Relaxed structures from a DFT study of the asymmetric 43.2° grain boundary (5 -8 4)/(-10 -2 1) (Σ35) in CsCl-type RhAl

They can include metastable forms and reference structures, such as a clean host or a free molecule. Learned potentials proposed many of the starting structures, and made any amorphous part.

A form of the boundary (105 Al and 105 Rh atoms), relaxed in r2SCAN:
210
Lattice="6.6602 0 -0.0033 0 13.6494 -0.0029 -0.349 6.4073 31.3934" pbc="T T T"
Rh 0 0 0
Al 4.659 1.618 0.12
Rh 2.658 3.241 0.26
Al 0.665 4.872 0.402
Rh 5.33 6.501 0.575
Al 3.334 8.13 0.758
Rh 1.337 9.756 0.907
Al 6.005 11.375 1.051
Rh 4.005 12.991 1.17
Al 1.997 0.961 1.311
Rh -0.002 2.584 1.425
Al 4.667 4.216 1.534
Rh 2.663 5.854 1.703
Al 0.674 7.483 1.907
Rh 5.34 9.111 2.057
Al 3.347 10.72 2.227
Rh 1.345 12.336 2.347
Al 6.003 13.955 2.487
Rh 3.996 1.932 2.575
Al 1.986 3.558 2.721
Rh -0.004 5.199 2.846
Al 4.67 6.849 3.057
Rh 2.674 8.468 3.216
Al 0.689 10.071 3.438
Rh 5.359 11.677 3.523
Al 3.358 13.298 3.658
Rh 1.345 1.263 3.776
Al 5.986 2.888 3.899
Rh 3.999 4.541 3.932
Al 2.003 6.189 4.17
Rh 0.018 7.811 4.361
Al 4.699 9.43 4.619
Rh 2.71 11.029 4.695
Al 0.713 12.646 4.874
Rh 5.356 14.261 4.923
Al 3.322 2.233 5.037
Rh 1.29 3.891 5.122
Al 6.021 5.522 5.295
Rh 3.997 7.18 5.471
Al 2.053 8.775 5.857
Rh 0.071 10.363 5.907
Al 4.771 11.989 6.037
Rh 2.77 13.608 6.114
Al 0.642 1.557 6.327
Rh 5.297 3.19 6.269
Al 3.336 4.85 6.25
Rh 1.392 6.461 6.618
Al 6.075 8.126 6.978
Rh 4.106 9.726 7.117
Al 2.061 11.339 7.222
Rh 2.595 2.677 7.344
Rh 0.146 12.96 7.313
Al 4.738 14.72 7.521
Al 0.483 4.061 7.628
Rh 5.244 5.831 7.575
Al 3.521 7.574 8.311
Rh 1.426 9.022 8.386
Rh 4.264 12.383 8.432
Al 2.262 13.978 8.547
Al 3.243 4.823 8.757
Al 0.604 6.389 8.96
Rh 0.108 15.279 8.968
Al 5.721 9.983 9.253
Rh 3.849 2.538 9.635
Al 2.924 10.962 9.763
Rh 1.245 3.993 9.933
Al 0.276 12.625 9.875
Rh 5.257 5.213 10.204
Rh 2.571 6.542 10.441
Al 4.555 13.993 10.359
Rh 6.513 7.876 10.693
Rh 3.811 9.005 10.849
Al 1.832 15.356 10.818
Al 5.863 2.942 11.026
Rh 1.014 10.377 11.093
Rh 5.059 11.663 11.295
Al 3.229 4.25 11.44
Rh 2.428 12.975 11.534
Al 0.542 5.568 11.711
Al 4.558 6.81 11.944
Rh 6.485 14.255 11.972
Al 1.803 8.15 12.192
Rh 3.853 15.547 12.392
Al 5.738 9.426 12.461
Al 3.087 10.678 12.649
Rh 1.169 3.226 12.737
Al 0.461 11.973 12.931
Rh 5.183 4.525 13.031
Al 4.452 13.244 13.243
Rh 2.504 5.846 13.322
Rh 6.484 7.142 13.595
Al 1.824 14.54 13.583
Rh 3.803 8.427 13.836
Al 5.824 15.867 13.938
Rh 1.136 9.718 14.092
Al 3.164 3.54 14.271
Rh 5.124 11.01 14.329
Al 0.502 4.862 14.596
Rh 2.474 12.282 14.601
Al 4.496 6.159 14.887
Rh 6.474 13.575 14.89
Al 1.825 7.455 15.172
Rh 3.807 14.876 15.215
Al 5.811 8.743 15.443
Rh 1.147 16.19 15.54
Al 3.148 10.025 15.697
Rh 5.149 3.86 15.855
Al 0.484 11.306 15.952
Rh 2.488 5.174 16.18
Al 4.47 12.594 16.223
Rh -0.178 6.475 16.504
Al 1.8 13.891 16.508
Rh 3.822 7.768 16.794
Al 5.794 15.188 16.799
Rh 1.172 9.04 17.066
Al 3.131 16.51 17.124
Rh 5.159 10.332 17.303
Al 0.472 4.183 17.456
Rh 2.493 11.623 17.559
Al 4.472 5.51 17.811
Rh -0.189 12.908 17.799
Rh 3.791 14.204 18.072
Al 1.844 6.806 18.152
Rh 1.113 15.525 18.363
Al 5.835 8.077 18.464
Al 3.208 9.372 18.745
Rh 5.126 16.824 18.658
Al 0.558 10.624 18.933
Rh 2.443 4.503 19.002
Al 4.493 11.9 19.202
Rh -0.189 5.794 19.422
Al 1.737 13.24 19.451
Al 5.754 14.482 19.683
Rh 3.868 7.075 19.86
Al 3.067 15.8 19.955
Rh 1.237 8.387 20.099
Rh 5.281 9.673 20.302
Al 0.432 17.108 20.368
Rh 2.485 11.045 20.546
Al 4.464 4.694 20.577
Rh -0.217 12.174 20.701
Al 1.74 6.057 21.036
Rh 3.725 13.508 20.954
Rh 1.038 14.837 21.19
Al 6.02 7.425 21.52
Rh 5.051 16.056 21.461
Al 3.372 9.088 21.632
Rh 2.446 17.512 21.76
Al 0.575 10.067 22.141
Rh 6.188 4.771 22.426
Al 5.692 13.661 22.434
Al 3.052 15.227 22.638
Al 4.034 6.072 22.848
Rh 2.032 7.667 22.963
Rh 4.87 11.028 23.009
Al 2.775 12.476 23.084
Rh 1.052 14.218 23.819
Al 5.812 15.989 23.767
Al 1.557 5.33 23.874
Rh 6.149 7.09 24.082
Rh 3.7 17.373 24.051
Al 4.234 8.711 24.173
Rh 2.19 10.323 24.277
Al 0.221 11.924 24.417
Rh 4.903 13.589 24.777
Al 2.96 15.2 25.144
Rh 0.998 16.86 25.126
Al 5.653 18.493 25.068
Rh 3.526 6.442 25.28
Al 1.525 8.061 25.358
Rh 6.225 9.687 25.488
Al 4.243 11.275 25.538
Rh 2.299 12.87 25.924
Al 0.274 14.528 26.1
Rh 5.005 16.159 26.272
Al 2.973 17.817 26.357
Rh 0.939 5.789 26.471
Al 5.583 7.404 26.521
Rh 3.586 9.021 26.699
Al 1.597 10.619 26.776
Rh 6.278 12.239 27.034
Al 4.293 13.861 27.224
Rh 2.296 15.509 27.462
Al 0.309 17.162 27.496
Rh 4.951 18.787 27.619
Al 2.938 6.752 27.737
Rh 0.936 8.373 27.872
Al 5.606 9.979 27.956
Rh 3.622 11.582 28.179
Al 1.626 13.201 28.337
Rh 6.299 14.851 28.548
Al 4.31 16.492 28.673
Rh 2.3 18.118 28.82
Al 0.292 6.095 28.908
Rh 4.95 7.714 29.047
Al 2.948 9.33 29.168
Rh 0.956 10.939 29.338
Al 5.622 12.567 29.488
Rh 3.633 14.196 29.692
Al 1.629 15.834 29.861
Rh 6.298 17.466 29.969
Al 4.299 19.089 30.084
Rh 2.291 7.059 30.224
Al 0.291 8.675 30.344
Rh 4.959 10.294 30.488
Al 2.962 11.92 30.636
Rh 0.965 13.549 30.819
Al 5.631 15.178 30.992
Rh 3.638 16.809 31.134
Al 1.637 18.431 31.275

A form of the boundary (107 Al and 107 Rh atoms), relaxed in r2SCAN:
214
Lattice="6.6602 0 -0.0055 0 13.6494 -0.0044 0.3605 0.2365 32.0936" pbc="T T T"
Al 0 6.825 0
Rh 4.659 8.459 0.193
Al 2.675 10.071 0.36
Rh 0.674 11.685 0.486
Al 5.333 13.314 0.59
Rh 3.329 1.301 0.686
Al 1.334 2.918 0.798
Rh 5.999 4.544 0.935
Al 4.003 6.178 1.144
Rh 2.012 7.813 1.335
Al 6.675 9.427 1.571
Rh 4.677 11.027 1.669
Rh 0.661 0.644 1.835
Al 2.68 12.658 1.751
Al 5.335 2.246 1.982
Rh 3.338 3.874 2.114
Al 1.368 5.52 2.24
Rh 6.004 7.169 2.455
Al 4.024 8.786 2.775
Rh 2.038 10.391 2.842
Al 6.672 12.003 2.972
Rh 4.673 13.621 3.011
Al 2.647 1.599 3.162
Rh 0.668 3.229 3.236
Al 5.366 4.854 3.349
Rh 3.356 6.501 3.574
Al 1.412 8.158 3.894
Rh 6.044 9.74 4.055
Rh 2.022 13.009 4.106
Al 4.017 11.375 4.279
Al 6.659 0.897 4.376
Rh 4.656 2.523 4.406
Rh 0.744 5.838 4.611
Al 2.618 4.177 4.662
Al 5.433 7.5 5.076
Rh 3.446 9.156 5.333
Al 1.334 10.739 5.395
Rh 6.056 12.336 5.384
Al 4.031 0.294 5.51
Rh 1.992 1.87 5.58
Al 6.608 3.444 5.636
Rh 4.7 5.161 5.629
Al 2.877 6.8 6.137
Rh 0.849 8.31 6.363
Al 3.847 2.916 6.809
Rh 2.092 12.915 6.764
Rh 6.043 1.124 6.891
Al 0.176 5.787 6.939
Al 5.436 9.559 7.155
Al 2.866 10.742 7.609
Rh 0.904 3.433 7.82
Al 6.709 12.17 7.879
Rh 4.874 4.7 8.191
Al 4.153 13.458 8.182
Rh 2.2 6.018 8.345
Al 1.562 1.116 8.394
Rh 6.158 7.365 8.618
Rh 3.495 8.597 8.672
Rh 0.784 9.891 8.943
Al 5.535 2.451 8.97
Rh 4.817 11.185 9.243
Al 2.862 3.743 9.293
Al 0.207 5.051 9.613
Rh 2.158 12.487 9.582
Rh 6.151 0.144 9.843
Al 4.18 6.374 9.827
Al 1.498 7.665 10.028
Rh 3.491 1.426 10.21
Al 5.448 8.962 10.325
Al 2.801 10.195 10.525
Rh 0.859 2.708 10.604
Al 0.168 11.489 10.829
Rh 4.841 4.016 10.941
Al 4.16 12.791 11.149
Rh 2.18 5.34 11.207
Al 1.5 0.427 11.468
Rh 6.154 6.648 11.46
Rh 3.48 7.957 11.685
Al 5.495 1.726 11.811
Rh 0.824 9.242 11.958
Al 2.838 3.031 12.145
Rh 4.819 10.538 12.236
Al 0.183 4.343 12.448
Rh 2.163 11.823 12.505
Al 4.172 5.661 12.736
Rh 6.16 13.114 12.8
Al 1.493 6.969 13
Rh 3.501 0.756 13.138
Al 5.488 8.271 13.271
Rh 0.837 2.047 13.458
Al 2.822 9.565 13.541
Rh 4.835 3.351 13.771
Al 0.161 10.854 13.821
Rh 2.171 4.661 14.056
Al 4.159 12.147 14.121
Rh 6.163 5.969 14.33
Al 1.499 13.434 14.419
Rh 3.494 7.277 14.597
Al 5.496 1.078 14.734
Rh 0.829 8.577 14.878
Al 2.834 2.376 15.042
Rh 4.824 9.878 15.156
Al 0.173 3.676 15.34
Rh 2.161 11.175 15.434
Al 4.168 4.981 15.628
Rh 6.16 12.471 15.734
Al 1.501 6.286 15.908
Rh 3.497 13.763 16.043
Al 5.493 7.59 16.186
Rh 0.834 1.405 16.36
Al 2.826 8.895 16.466
Rh 4.833 2.7 16.66
Al 6.821 10.199 16.754
Rh 2.17 3.998 16.938
Al 4.16 11.5 17.052
Rh 6.166 5.298 17.216
Al 1.498 12.797 17.36
Rh 3.5 6.598 17.497
Al 5.495 0.442 17.674
Rh 0.831 7.907 17.764
Al 2.836 1.729 17.973
Rh 4.824 9.214 18.038
Al 6.833 3.021 18.273
Rh 2.159 10.525 18.323
Al 4.172 4.311 18.553
Rh 6.157 11.829 18.636
Al 1.506 5.604 18.823
Rh 3.493 13.12 18.956
Al 5.501 6.906 19.094
Rh 0.835 0.761 19.294
Al 2.823 8.214 19.358
Rh 4.832 2.053 19.589
Al 6.812 9.533 19.646
Rh 2.176 3.337 19.858
Al 4.156 10.845 19.949
Rh 6.171 4.633 20.136
Al 1.5 12.15 20.283
Rh 3.515 5.919 20.409
Rh 0.841 7.228 20.634
Al 5.495 13.448 20.626
Al 2.834 1.084 20.944
Rh 4.815 8.536 20.887
Rh 2.154 9.859 21.153
Al 6.827 2.387 21.265
Rh 6.136 11.168 21.49
Al 4.194 3.68 21.569
Al 1.546 4.914 21.769
Rh 3.503 12.45 21.884
Al 5.497 6.211 22.066
Al 2.815 7.502 22.267
Rh 0.844 13.732 22.251
Rh 4.837 1.389 22.512
Al 6.788 8.825 22.481
Al 4.132 10.132 22.801
Rh 2.178 2.691 22.851
Al 1.46 11.425 23.124
Rh 6.211 3.985 23.151
Rh 3.499 5.279 23.422
Rh 0.836 6.511 23.476
Rh 4.795 7.858 23.749
Al 5.432 12.759 23.7
Al 2.841 0.418 23.912
Rh 2.121 9.176 23.903
Al 0.285 1.706 24.215
Rh 6.09 10.442 24.274
Al 4.128 3.133 24.485
Al 1.559 4.317 24.939
Al 6.818 8.089 25.155
Rh 0.952 12.751 25.203
Rh 4.902 0.96 25.33
Al 3.147 10.96 25.285
Rh 6.145 5.566 25.731
Al 4.117 7.075 25.956
Rh 2.294 8.715 26.465
Al 0.387 10.432 26.458
Rh 5.002 12.006 26.514
Al 2.964 13.581 26.584
Rh 0.939 1.54 26.71
Al 5.66 3.137 26.699
Rh 3.549 4.72 26.761
Al 1.561 6.375 27.018
Al 4.376 9.699 27.432
Rh 6.251 8.038 27.483
Rh 2.338 11.353 27.688
Al 0.335 12.979 27.718
Al 2.977 2.5 27.815
Rh 4.972 0.867 27.988
Rh 0.95 4.136 28.039
Al 5.582 5.717 28.2
Rh 3.639 7.375 28.52
Al 1.628 9.021 28.745
Rh 6.327 10.647 28.858
Al 4.347 12.276 28.932
Rh 2.322 0.255 29.083
Al 6.982 1.873 29.117
Rh 4.957 3.485 29.252
Al 2.97 5.09 29.319
Rh 0.991 6.707 29.639
Al 5.627 8.355 29.854
Rh 3.656 10.002 29.98
Al 1.66 11.629 30.112
Al 4.315 1.218 30.343
Rh 6.333 13.232 30.259
Rh 2.318 2.848 30.425
Al 6.98 4.449 30.518
Rh 4.982 6.063 30.759
Al 2.991 7.697 30.95
Rh 0.995 9.332 31.159
Al 5.66 10.957 31.296
Rh 3.666 12.575 31.408
Al 1.662 0.562 31.504
Rh 6.32 2.19 31.608
Al 4.32 3.805 31.734
Rh 2.335 5.417 31.901

A form of the boundary (107 Al and 107 Rh atoms), relaxed in r2SCAN:
214
Lattice="6.6602 0 0.0009 0 13.6494 -0.0019 -0.9652 5.9715 31.9927" pbc="T T T"
Rh 0 0 0
Al 4.657 1.621 0.116
Rh 2.666 3.24 0.253
Al 0.668 4.875 0.398
Rh 5.336 6.498 0.581
Al 3.336 8.126 0.761
Rh 1.344 9.744 0.917
Al 6.004 11.371 1.065
Rh 4.004 12.992 1.174
Al 1.999 0.956 1.3
Rh -0.002 2.592 1.393
Al 4.67 4.223 1.539
Rh 2.662 5.86 1.703
Al 0.683 7.482 1.918
Rh 5.336 9.108 2.052
Al 3.353 10.711 2.246
Rh 1.357 12.319 2.344
Al 6.003 13.949 2.492
Rh 4.003 1.927 2.565
Al 2.002 3.553 2.682
Rh 0.014 5.197 2.855
Al 4.682 6.844 3.068
Rh 2.692 8.452 3.244
Al 0.705 10.064 3.433
Rh 5.356 11.68 3.518
Rh 1.34 1.26 3.715
Al 3.364 13.3 3.689
Al 5.995 2.875 3.837
Rh 3.981 4.545 3.932
Al 1.996 6.2 4.277
Rh 0.049 7.795 4.368
Al 4.736 9.427 4.659
Rh 2.747 11.023 4.728
Al 0.707 12.653 4.824
Rh 5.355 14.283 4.938
Al 3.337 2.242 5.03
Rh 1.315 3.837 5.064
Al 6.015 5.524 5.288
Rh 4.063 7.149 5.492
Al 2.086 8.739 5.874
Rh 0.119 10.367 5.864
Al 4.779 11.968 6.108
Rh 2.688 13.686 6.078
Rh 5.347 3.227 6.205
Al 3.267 4.858 6.293
Al 0.629 1.6 6.452
Al 6.228 8.052 6.984
Rh 4.177 9.584 7.182
Al 2.379 11.522 7.225
Rh 0.13 12.97 7.166
Rh 2.671 2.7 7.388
Al 0.755 4.378 7.375
Rh 5.15 5.728 7.645
Al 4.519 14.462 7.568
Rh 2.21 6.923 7.744
Al 5.384 3.3 8.625
Rh 0.658 10.587 8.594
Rh 4.751 12.066 8.744
Al 2.964 4.718 8.903
Rh 2.18 13.464 9.06
Al 0.259 6.151 9.201
Al 4.187 7.414 9.183
Rh 6.204 14.691 9.404
Al 1.553 8.552 9.552
Al 5.332 9.804 9.738
Rh 3.526 2.327 9.871
Rh 0.883 3.69 9.999
Al 2.767 11.129 10.007
Al 0.164 12.394 10.261
Rh 4.902 5.01 10.434
Al 4.191 13.677 10.621
Rh 2.221 6.308 10.692
Rh 6.151 7.604 11.007
Al 1.5 15.007 10.976
Rh 3.51 8.856 11.217
Al 5.545 2.657 11.328
Rh 0.83 10.144 11.46
Al 2.865 3.97 11.656
Rh 4.818 11.436 11.728
Al 0.231 5.273 11.945
Rh 2.164 12.746 12.004
Al 4.195 6.603 12.27
Rh 6.171 14.029 12.323
Al 1.513 7.902 12.531
Rh 3.52 15.328 12.667
Al 5.501 9.207 12.808
Rh 0.858 2.982 12.954
Al 2.829 10.482 13.035
Rh 4.865 4.296 13.263
Al 0.169 11.766 13.303
Rh 2.193 5.598 13.558
Al 4.169 13.054 13.603
Rh 6.188 6.894 13.876
Al 1.512 14.35 13.913
Rh 3.516 8.196 14.157
Al 5.513 15.65 14.228
Rh 0.85 9.498 14.399
Al 2.857 3.307 14.542
Rh 4.838 10.791 14.68
Al 0.193 4.613 14.853
Rh 2.176 12.086 14.934
Al 4.192 5.916 15.159
Rh 6.174 13.381 15.229
Al 1.525 7.213 15.446
Rh 3.51 14.678 15.547
Al 5.519 8.509 15.73
Rh 0.849 15.982 15.847
Al 2.85 9.808 15.997
Rh 4.851 3.634 16.147
Al 0.18 11.107 16.264
Rh 2.189 4.939 16.447
Al 4.175 12.404 16.547
Rh -0.474 6.236 16.764
Al 1.508 13.701 16.835
Rh 3.523 7.53 17.06
Al 5.506 15.003 17.141
Rh 0.861 8.825 17.313
Al 2.842 16.31 17.452
Rh 4.85 10.118 17.595
Al 0.186 3.967 17.765
Rh 2.184 11.421 17.837
Al 4.187 5.266 18.081
Rh -0.488 12.723 18.117
Al 1.53 6.563 18.39
Rh 3.506 14.019 18.436
Al 5.53 7.85 18.691
Rh 0.834 15.321 18.73
Al 2.871 9.135 18.959
Rh 4.841 16.634 19.04
Al 0.198 10.409 19.185
Rh 2.18 4.289 19.326
Al 4.187 11.714 19.463
Rh -0.472 5.588 19.671
Al 1.504 13.013 19.724
Rh 3.536 6.871 19.989
Al 5.468 14.344 20.049
Rh 0.882 8.181 20.266
Al 2.835 15.646 20.338
Rh 4.869 9.473 20.533
Al 0.155 16.96 20.665
Rh 2.189 10.761 20.776
Al 4.2 4.609 21.018
Rh -0.451 12.012 20.986
Rh 3.478 13.308 21.302
Al 1.509 5.939 21.372
Rh 0.797 14.606 21.56
Al 5.535 7.223 21.732
Al 2.933 8.488 21.987
Rh 4.817 15.927 21.994
Rh 2.174 17.29 22.123
Al 0.368 9.813 22.256
Al 4.147 11.065 22.442
Rh -0.505 4.925 22.59
Al 1.512 12.202 22.81
Al 5.44 13.466 22.793
Rh 3.52 6.153 22.934
Al 2.735 14.899 23.091
Rh 0.948 7.551 23.249
Rh 5.042 9.029 23.4
Al 0.316 16.317 23.369
Rh 3.49 12.694 24.25
Rh 0.549 13.889 24.348
Al 1.18 5.154 24.425
Al 4.945 15.239 24.618
Rh 3.029 16.917 24.606
Rh 5.57 6.646 24.827
Al 3.321 8.094 24.769
Rh 1.522 10.033 24.811
Al -0.528 11.564 25.009
Al 5.071 18.017 25.542
Al 2.432 14.758 25.7
Rh 0.352 16.389 25.789
Rh 3.011 5.93 25.916
Al 0.921 7.648 25.886
Rh 5.58 9.249 26.129
Al 3.614 10.878 26.12
Rh 1.637 12.468 26.502
Al -0.316 14.093 26.706
Rh 4.384 15.78 26.93
Al 2.363 17.374 26.964
Rh 0.344 5.333 27.056
Al 4.993 6.963 27.17
Rh 2.953 8.594 27.265
Al 0.963 10.189 27.334
Rh 5.65 11.821 27.626
Al 3.703 13.416 27.716
Rh 1.719 15.072 28.062
Al -0.295 16.741 28.156
Al 2.335 6.317 28.305
Rh 4.36 18.357 28.279
Rh 0.344 7.936 28.476
Al 4.995 9.552 28.56
Rh 3.008 11.165 28.749
Al 1.017 12.772 28.926
Rh 5.686 14.419 29.139
Al 3.698 16.063 29.311
Rh 1.696 17.689 29.429
Al -0.303 5.668 29.502
Rh 4.342 7.297 29.65
Al 2.346 8.906 29.748
Rh 0.363 10.508 29.941
Al 5.016 12.134 30.076
Rh 3.037 13.756 30.29
Al 1.03 15.393 30.454
Rh 5.702 17.025 30.6
Al 3.701 18.66 30.694
Rh 1.696 6.624 30.82
Al -0.304 8.245 30.928
Rh 4.356 9.872 31.077
Al 2.363 11.49 31.232
Rh 0.364 13.118 31.412
Al 5.031 14.741 31.595
Rh 3.033 16.377 31.741
Al 1.042 17.996 31.878
